Relaxed structures: Li2InBS4

The Li and In atoms of Li2InBS4 were arranged in different patterns on the sites that they share. All patterns used one cell of 16 atoms with 6 of these sites, and the atoms and the lattice relaxed.

Li2InBS4 (I-4), relaxed in PBEsol (GPAW):
{"group": "I-4", "cell": {"a": 5.525, "c": 9.741}, "sites": [["B", "2c", 0, 0.5, 0.25], ["In", "2b", 0, 0, 0.5], ["Li", "2a", 0, 0, 0], ["Li", "2d", 0, 0.5, 0.75], ["S", "8g", 0.2002, 0.7151, 0.1424]]}

Li2InBS4 (Fmm2), relaxed in PBEsol (GPAW):
{"group": "Fmm2", "cell": {"a": 7.279, "b": 7.281, "c": 11.004}, "sites": [["B", "4a", 0, 0, 0.2499], ["In", "4a", 0, 0, 0.7501], ["Li", "8b", 0.25, 0.25, 0.5], ["S", "8c", 0, 0.2041, 0.1366], ["S", "8d", 0.204, 0, 0.3634]]}

Li2InBS4 (Fmm2), relaxed in r2SCAN (VASP):
{"group": "Fmm2", "cell": {"a": 7.33, "b": 7.334, "c": 10.934}, "sites": [["B", "4a", 0, 0, 0.2499], ["In", "4a", 0, 0, 0.7499], ["Li", "8b", 0.25, 0.25, 0.0002], ["S", "8c", 0, 0.2046, 0.136], ["S", "8d", 0.2046, 0, 0.3639]]}

Li2InBS4 (Aem2), relaxed in r2SCAN (VASP):
{"group": "Aem2", "cell": {"a": 7.857, "b": 7.85, "c": 9.796}, "sites": [["B", "4c", 0.2509, 0.25, 0.2483], ["In", "4b", 0.5, 0, 0.4926], ["Li", "4a", 0, 0, 0.0098], ["Li", "4c", 0.198, 0.25, 0.7534], ["S", "4c", 0.0664, 0.25, 0.1288], ["S", "4c", 0.4779, 0.25, 0.1521], ["S", "8d", 0.2415, 0.0428, 0.3575]]}

Li2InBS4 (Ama2), relaxed in r2SCAN (VASP):
{"group": "Ama2", "cell": {"a": 7.825, "b": 7.888, "c": 9.74}, "sites": [["B", "4b", 0.25, 0.2627, 0.2481], ["In", "4a", 0, 0, 0.5219], ["Li", "4a", 0, 0, 0.9796], ["Li", "4b", 0.25, 0.2429, 0.7557], ["S", "4b", 0.25, 0.0386, 0.3611], ["S", "4b", 0.25, 0.4569, 0.3536], ["S", "8c", 0.0427, 0.2307, 0.14]]}
